Relaxed structures from a DFT study of an N vacancy near the interface of Si3N4 on the polar faces of Al0.25Ga0.75N

They can include metastable forms and reference structures, such as a clean host or a free molecule. Learned potentials proposed many of the starting structures, and made any amorphous part.

A periodic cell (Al40Ga110H42N291Si100, charge +1), relaxed in HSE06:
583
Lattice="11.0371 11.4701 0 -11.9201 11.4701 0 -0.3003 -0.2072 23.7841" pbc="T T T"
H -4.174 10.313 0.018
H 7.342 10.305 0.017
N 9.744 12.661 0.414
N 0.039 6.63 0.531
N -1.722 12.674 0.472
N -0.402 18.106 0.533
N -2.306 4.415 0.667
N -2.748 15.882 0.676
N 0.732 3.526 0.816
N 2.127 8.898 0.842
N -0.913 9.683 0.825
N -7.185 11.081 0.773
N 4.31 11.078 0.765
N -4.931 13.453 0.801
N 6.556 13.454 0.8
N -8.098 14.182 0.832
N 3.392 14.187 0.828
N 0.31 14.995 0.834
N -5.833 16.498 0.764
N 5.647 16.5 0.76
N -1.346 21.155 0.831
N -3.173 7.377 0.915
N -6.235 8.046 0.915
N 5.247 8.041 0.916
N -3.613 18.845 0.917
N 1.678 20.383 0.856
N 3.095 5.798 0.977
N -4.006 10.422 1.006
N 7.487 10.424 1.007
N 1.199 11.887 0.956
N 2.658 17.28 0.962
Al 0.395 1.687 1.074
N -10.296 11.903 1.115
Ga -3.174 13.969 1.24
Ga 8.296 13.986 1.232
Ga -1.339 7.863 1.331
Al -2.224 10.973 1.318
Al 9.263 10.97 1.315
Ga -1.779 19.323 1.333
Ga -0.539 4.888 1.388
Ga -3.65 5.58 1.435
Ga 1.786 7.054 1.374
Al 0.842 10.191 1.421
Ga -5.376 11.745 1.419
Ga 6.101 11.743 1.409
Ga 2.925 12.365 1.432
Al -0.033 13.15 1.353
Ga -6.228 14.667 1.397
Ga 5.245 14.664 1.391
Ga -0.968 16.342 1.392
Ga -4.086 17.045 1.44
Ga 1.345 18.519 1.374
Ga 2.575 4.089 1.458
Al 4.764 6.268 1.456
Ga -4.49 8.633 1.545
Ga 6.99 8.633 1.544
Ga -7.574 9.328 1.5
Ga 3.904 9.332 1.492
Ga -8.525 12.377 1.461
Ga 2.138 15.566 1.454
Al 4.322 17.74 1.453
Al 0.389 21.638 1.464
N -2.637 2.51 3.237
N -2.248 10.935 3.234
N 9.279 10.978 3.23
N -3.128 13.985 3.249
N -0.506 4.829 3.301
N -1.371 7.833 3.29
N 0.866 10.073 3.327
N -0.08 13.226 3.269
N -0.954 16.318 3.305
N -1.814 19.316 3.293
N 2.543 4.018 3.402
N -3.646 5.545 3.359
N -6.647 6.327 3.373
N 4.823 6.324 3.375
N 1.734 7.108 3.369
N -7.577 9.32 3.425
N 3.904 9.321 3.416
N -5.393 11.675 3.368
N 6.1 11.676 3.359
N -8.425 12.425 3.401
N 3.061 12.423 3.378
N -6.265 14.791 3.355
N 5.238 14.787 3.351
N 2.141 15.522 3.401
N -4.094 17.019 3.364
N 1.294 18.581 3.371
N 0.426 21.536 3.358
N -4.526 8.613 3.451
N 6.961 8.625 3.451
Ga -1.279 1.284 3.935
Ga -2.274 4.29 3.948
Al 3.034 5.821 3.916
Ga -0.926 9.645 3.93
Ga 1.252 11.916 3.913
Ga -1.818 12.712 3.94
Ga -4.918 13.484 3.928
Ga 6.577 13.477 3.92
Ga -2.714 15.756 3.95
Al 2.605 17.294 3.919
Ga -1.376 21.111 3.947
Ga 0.778 3.49 3.989
Ga -0.027 6.605 3.995
Ga -3.144 7.341 3.978
Al -6.255 8.073 4.018
Al 5.221 8.081 4.013
Al 2.145 8.853 3.996
Ga -4.018 10.434 3.971
Ga 7.471 10.452 3.968
Ga -7.115 11.131 4.05
Ga 4.355 11.143 4.03
Ga -10.183 11.863 3.959
Ga -8.012 14.229 4.004
Ga 3.472 14.222 3.985
Ga 0.367 14.989 3.963
Al -5.829 16.526 3.976
Al 5.653 16.523 3.972
Ga -0.473 18.074 3.995
Ga -3.587 18.811 3.979
Al 1.714 20.304 4.015
N 3.001 5.834 5.841
N 2.563 17.31 5.846
N -1.358 1.23 5.886
N 0.776 3.535 5.929
N -2.221 4.299 5.894
N -5.365 5.04 5.855
N -0.027 6.552 5.939
N -3.138 7.357 5.911
N -6.281 8.126 5.894
N 5.199 8.127 5.889
N -9.307 8.847 5.908
N 2.17 8.848 5.895
N -0.938 9.647 5.879
N -4.052 10.453 5.92
N 7.437 10.458 5.914
N -10.22 11.928 5.902
N 1.259 11.928 5.886
N -1.819 12.695 5.891
N -4.929 13.426 5.898
N 6.561 13.426 5.89
N -8.021 14.219 5.936
N 3.463 14.218 5.925
N 0.339 15.012 5.916
N -2.665 15.768 5.898
N -5.809 16.51 5.858
N -0.469 18.027 5.942
N -3.58 18.828 5.912
N -1.379 21.118 5.888
N -7.105 11.126 5.992
N 4.379 11.128 5.979
Ga -2.708 2.498 6.509
Ga 2.577 4.051 6.531
Al -0.497 4.802 6.529
Ga -3.602 5.557 6.498
Ga -6.7 6.315 6.516
Ga 4.778 6.319 6.513
Al 1.727 7.091 6.49
Ga -1.362 7.872 6.535
Ga -4.497 8.642 6.507
Ga 6.982 8.644 6.503
Al -7.576 9.358 6.534
Al 3.901 9.363 6.521
Ga 0.837 10.144 6.546
Ga -2.262 10.914 6.543
Ga 9.22 10.918 6.544
Al -5.363 11.681 6.538
Al 6.115 11.683 6.528
Ga -3.153 13.966 6.513
Ga -6.243 14.728 6.538
Ga 5.235 14.725 6.529
Ga 2.134 15.517 6.52
Al -0.933 16.267 6.523
Ga -4.042 17.025 6.498
Al 1.285 18.555 6.497
Ga -1.805 19.337 6.539
Ga 0.391 1.735 6.583
Ga -10.644 10.13 6.564
Ga -8.451 12.435 6.579
Ga 3.018 12.432 6.56
Ga -0.051 13.205 6.555
N -2.713 2.498 8.448
N -0.483 4.786 8.419
N -3.647 5.55 8.431
N 1.73 7.091 8.378
N -4.529 8.623 8.449
N 6.95 8.626 8.444
N -7.551 9.325 8.419
N 3.927 9.326 8.409
N -5.379 11.684 8.438
N 6.102 11.684 8.43
N -0.925 16.257 8.417
N -4.09 17.021 8.432
N 1.288 18.561 8.383
N 0.424 1.696 8.537
N 2.614 4.004 8.485
N -6.648 6.311 8.473
N 4.829 6.312 8.47
N -1.369 7.907 8.473
N -10.628 10.187 8.525
N 0.85 10.187 8.516
N -2.264 10.911 8.493
N 9.217 10.915 8.492
N -8.493 12.468 8.531
N 2.987 12.468 8.52
N -0.021 13.167 8.523
N -3.16 13.969 8.453
N -6.286 14.751 8.492
N 5.196 14.75 8.485
N 2.174 15.474 8.479
N -1.811 19.378 8.476
Ga -2.276 4.307 9.03
Ga -0.034 6.601 9.027
Ga -3.161 7.356 9.018
Al -6.25 8.084 9.032
Al 5.226 8.088 9.027
Ga -2.718 15.777 9.029
Ga -0.477 18.068 9.028
Ga -3.604 18.827 9.017
Ga -1.388 1.233 9.115
Ga 0.847 3.515 9.14
Al -5.368 5.029 9.051
Ga 3.025 5.814 9.093
Ga -9.319 8.85 9.116
Ga 2.158 8.855 9.107
Ga -4.047 10.405 9.088
Ga 7.431 10.407 9.085
Ga -7.161 11.128 9.072
Ga 4.315 11.131 9.061
Ga -1.828 12.703 9.108
Ga -4.934 13.467 9.095
Ga 6.544 13.466 9.09
Al -8.018 14.227 9.11
Al 3.461 14.224 9.1
Ga 0.406 14.982 9.13
Al -5.81 16.501 9.052
Ga 2.584 17.279 9.092
Ga -0.915 9.691 9.191
Al -10.197 11.918 9.179
Al 1.28 11.921 9.164
Ga -1.359 21.16 9.196
N -5.348 4.996 10.943
N -0.016 6.638 10.949
N -3.134 7.378 10.924
N -6.265 8.081 10.918
N 5.213 8.081 10.913
N -5.791 16.467 10.944
N -0.458 18.108 10.95
N -3.577 18.848 10.923
N -2.281 4.31 10.951
N 2.966 5.839 11.037
N -4.046 10.408 11.049
N 7.433 10.408 11.046
N -7.211 11.043 11.009
N 4.269 11.044 11
N -1.85 12.762 11.05
N -8.015 14.232 11.006
N 3.464 14.232 10.999
N -2.723 15.78 10.951
N 2.526 17.308 11.037
N -1.408 1.292 11.054
N 0.822 3.494 11.131
N -9.299 8.802 11.079
N 2.179 8.803 11.074
N -10.231 11.918 11.095
N 1.248 11.919 11.085
N -4.88 13.448 11.063
N 6.599 13.448 11.059
N 0.381 14.964 11.124
N -0.92 9.752 11.208
N -1.362 21.222 11.211
Ga -0.51 4.863 11.529
Ga -0.95 16.331 11.527
Al -2.691 2.577 11.578
Ga -3.616 5.617 11.582
Ga -6.694 6.267 11.558
Ga 4.785 6.268 11.557
Ga -1.38 7.897 11.603
Ga -4.494 8.592 11.566
Ga 6.984 8.592 11.563
Al -7.55 9.26 11.604
Al 3.928 9.261 11.598
Ga -5.452 11.635 11.596
Ga 6.025 11.635 11.591
Al -0.085 13.175 11.644
Al -3.131 14.046 11.577
Ga -6.248 14.697 11.632
Ga 5.229 14.696 11.628
Ga -4.057 17.086 11.581
Ga -1.822 19.365 11.604
Al 0.355 1.706 11.651
Al 1.67 7.07 11.676
Ga -8.442 12.434 11.711
Ga 3.036 12.433 11.701
Al 1.229 18.537 11.677
Ga 2.607 4.056 11.785
Ga -2.345 11.025 11.755
Ga 9.131 11.024 11.758
Ga 2.165 15.524 11.781
Ga -10.534 10.112 11.869
Ga 0.944 10.115 11.864
H 0.236 1.507 13.229
H -0.201 12.975 13.222
H -8.213 12.591 13.292
H 3.268 12.59 13.284
N -2.538 2.945 13.382
N 6.974 8.273 13.45
N -5.824 11.494 13.428
N 5.654 11.494 13.423
N -2.977 14.414 13.382
N -0.683 5.197 13.454
N -3.402 5.766 13.496
N -6.469 6.099 13.455
N 5.008 6.1 13.454
N 1.387 7.155 13.547
N -1.493 7.811 13.495
N -4.504 8.274 13.452
N -1.125 16.666 13.453
N -3.845 17.234 13.494
N 0.945 18.624 13.548
N -1.935 19.279 13.495
N -7.425 8.683 13.555
N 4.052 8.685 13.551
N 2.948 4.278 13.661
N -6.349 14.608 13.735
N 5.128 14.607 13.732
N 2.505 15.749 13.658
N -9.904 9.83 13.812
N 1.569 9.832 13.812
N -2.9 11.475 13.807
N 8.577 11.474 13.806
H -0.019 4.534 13.878
Si -2.328 4.564 13.93
H -7.219 9.616 13.946
H 4.259 9.618 13.941
H 6.098 14.862 13.947
Si -2.769 16.033 13.928
H -0.461 16.002 13.877
Si -3.088 7.408 14.007
Si -5.994 7.61 14.042
Si 5.482 7.611 14.039
H -5.379 14.863 13.95
Si -3.531 18.876 14.005
Si -0.22 6.839 14.113
Si -0.662 18.307 14.114
Si -7.372 16.121 14.217
Si 4.105 16.12 14.216
H 0.45 2.652 14.305
Si 2.377 8.347 14.311
H 0.008 14.12 14.308
Si 1.938 19.814 14.313
H -2.161 10.983 14.359
H 9.316 10.982 14.358
Si -4.523 11.195 14.491
Si 6.954 11.194 14.487
Si -6.307 12.824 14.457
Si 5.168 12.823 14.453
Si -3.078 13.197 14.567
Si 8.399 13.196 14.565
N 0.555 3.39 15.01
N 0.111 14.861 15.011
Si 2.173 3.907 15.126
Si -10.577 10.605 15.106
Si 0.895 10.607 15.107
Si 1.73 15.378 15.124
N -4.656 12.861 15.154
N 6.821 12.859 15.15
N -10.389 12.277 15.377
N 1.084 12.279 15.378
N -0.807 10.656 15.529
N -1.244 22.125 15.52
N -2.276 4.316 15.597
N -2.719 15.787 15.595
N -3.021 7.857 15.713
N -8.552 14.218 15.712
N 2.925 14.218 15.708
N -3.465 19.323 15.711
N -1.378 1.84 15.762
N -5.795 7.657 15.754
N 5.68 7.656 15.75
N -4.894 10.183 15.79
N 6.583 10.181 15.786
N -7.26 11.95 15.772
N 4.216 11.949 15.768
N -1.821 13.311 15.768
N -0.392 6.791 15.865
N -7.223 16.31 15.95
N 4.254 16.311 15.948
N -0.836 18.258 15.866
Si -0.862 3.46 16.024
N -8.675 8.049 16.005
N 2.801 8.05 16.004
Si -1.305 14.932 16.026
Si -0.094 0.811 16.123
Si -0.538 12.283 16.134
Si -8.895 12.656 16.144
Si 2.581 12.657 16.142
H -2.44 5.107 16.203
H -2.886 16.576 16.202
N 1.941 5.256 16.255
Si -4.45 8.592 16.289
Si 7.026 8.59 16.285
N 1.498 16.727 16.253
Si -1.679 7.586 16.745
Si -7.111 7.935 16.745
Si 4.366 7.936 16.743
N -10.199 10.025 16.745
N 1.279 10.027 16.745
Si -2.123 19.051 16.744
Si -6.214 10.871 16.776
Si 5.263 10.872 16.772
Si -7.39 14.821 16.844
Si 4.086 14.822 16.842
H -5.512 13.53 16.929
H 5.965 13.532 16.924
Si 0.485 5.755 17.003
Si 0.042 17.223 17.005
Si 3.434 5.4 17.055
Si -0.371 10.203 17.147
Si 2.991 16.871 17.054
Si -0.813 21.67 17.139
Si -8.975 9.165 17.442
Si 2.504 9.168 17.441
N -7.242 9.582 17.377
N 4.236 9.582 17.375
N -0.416 4.219 17.467
N -0.86 15.688 17.469
N -6.236 13.836 17.585
N 5.242 13.838 17.58
H -4.678 6.063 17.697
H -5.12 17.526 17.702
N -0.148 0.317 17.847
N -1.185 8.919 17.786
N -9.332 12.833 17.79
N 2.145 12.834 17.787
N -1.628 20.388 17.78
N -2.084 6.437 17.941
N -0.591 11.788 17.859
N -2.527 17.905 17.943
N 4.046 6.709 17.95
N -4.405 8.774 18.006
N 7.071 8.77 18
N -5.083 11.596 18.034
N 6.393 11.597 18.028
N 3.604 18.18 17.952
N 3.493 4.013 18.065
N 3.049 15.485 18.062
H -9.897 12.099 18.187
H 1.581 12.1 18.186
N 0.596 6.752 18.439
N 0.154 18.221 18.439
H -3.173 13.617 18.505
H 8.292 13.626 18.505
Si -3.555 6.004 18.648
Si -4.117 10.366 18.73
Si 7.356 10.364 18.72
Si -3.997 17.47 18.652
Si -9.25 14.208 18.796
Si 2.226 14.209 18.794
Si -1.427 3.9 18.898
Si -1.865 15.366 18.906
N -1.841 2.217 18.964
Si -6.017 12.755 19.01
Si 5.456 12.757 19.006
N -2.277 13.685 18.978
Si -1.129 0.688 19.244
N -3.131 4.44 19.198
Si -0.919 6.522 19.224
N -9.376 8.85 19.181
N 2.103 8.854 19.18
N -3.572 15.906 19.203
Si -1.36 17.988 19.226
N 8.966 10.677 19.338
Si -1.561 12.161 19.272
N -2.509 10.678 19.353
Si -1.376 9.305 19.483
Si -1.822 20.772 19.477
Si -4.987 8.132 19.567
Si 6.491 8.129 19.562
Si 4.265 6.287 19.668
Si 3.821 17.757 19.67
N 1.297 3.041 19.83
Si 1.596 7.277 19.78
N -6.948 11.416 19.814
N 4.532 11.413 19.809
N 0.854 14.508 19.825
Si 1.153 18.741 19.783
N -0.555 4.986 19.93
N -0.996 16.455 19.934
N -8.126 13.775 19.996
N 3.365 13.773 19.98
N -6.507 16.384 20.036
N 4.973 16.385 20.029
N 2.552 5.87 20.121
N -3.989 6.87 20.101
N -6.593 7.934 20.121
N 4.885 7.931 20.118
N 2.113 17.339 20.127
N -4.431 18.34 20.103
N -1.589 7.783 20.168
N -4.848 9.761 20.17
N 6.628 9.757 20.16
N -5.535 13.962 20.229
N 5.948 13.963 20.224
N -2.031 19.252 20.167
Si -4.386 4.066 20.287
Si -4.824 15.531 20.295
N -0.032 9.896 20.436
Si -9.771 10.066 20.416
Si 1.712 10.071 20.419
N -9.795 11.794 20.358
N 1.691 11.797 20.358
N -0.478 21.366 20.43
Si 1.122 4.676 20.45
Si 0.678 16.136 20.466
Si -6.702 9.747 20.649
Si 4.774 9.746 20.644
Si -7.035 14.844 20.613
Si 4.445 14.845 20.611
Si -8.161 12.207 20.653
Si 3.324 12.21 20.651
Si 1.113 1.605 20.889
Si 0.681 13.077 20.903
H -0.838 22.179 20.94
N -0.507 0.945 20.971
H -0.39 10.708 20.953
N -0.937 12.412 20.997
Si -2.796 7.387 21.315
H 0.146 8.236 21.346
Si -3.236 18.856 21.317
H -0.305 19.696 21.344
N 0.69 7.375 21.398
N 0.246 18.841 21.399
N -8.349 9.896 21.516
N 3.134 9.893 21.515
Si -4.224 10.099 21.766
Si 7.247 10.097 21.753
N -4.142 4.334 22.029
N -3.552 11.752 22.02
N 7.905 11.766 21.978
N -4.581 15.799 22.035
N 0.776 4.845 22.172
N -1.939 6.041 22.211
N -3.288 8.749 22.178
N 8.196 8.759 22.173
N 5.525 10.153 22.248
N 0.326 16.304 22.182
N -2.384 17.509 22.215
Si -1.699 1.271 22.302
N -5.956 10.155 22.256
H -4.358 12.305 22.326
H 7.094 12.319 22.269
N -7.878 12.409 22.337
N 3.622 12.415 22.33
N -7.424 15.115 22.273
N 4.059 15.119 22.267
N 1.625 2.275 22.412
N -1.387 3.048 22.357
H -6.025 6.15 22.395
H 5.444 6.141 22.398
Si -2.113 12.729 22.372
N 1.221 13.771 22.394
N -1.818 14.509 22.383
Si -0.174 6.253 22.485
Si -0.616 17.714 22.488
Si -2.536 4.423 22.675
Si -2.968 15.881 22.686
Si -7.436 10.829 22.801
Si 4.046 10.831 22.797
Si -6.164 16.224 22.791
Si 5.311 16.228 22.787
Si 0.345 3.375 22.858
Si -8.506 13.885 22.893
Si 2.974 13.886 22.891
Si -0.078 14.824 22.893
H 1.894 8.681 23.606
H -1.261 9.461 23.587
H 1.438 20.164 23.619
H -1.684 20.923 23.592
H -3.527 7.34 23.69
H -6.506 7.889 23.68
H 4.98 7.884 23.681
H -3.966 18.798 23.692
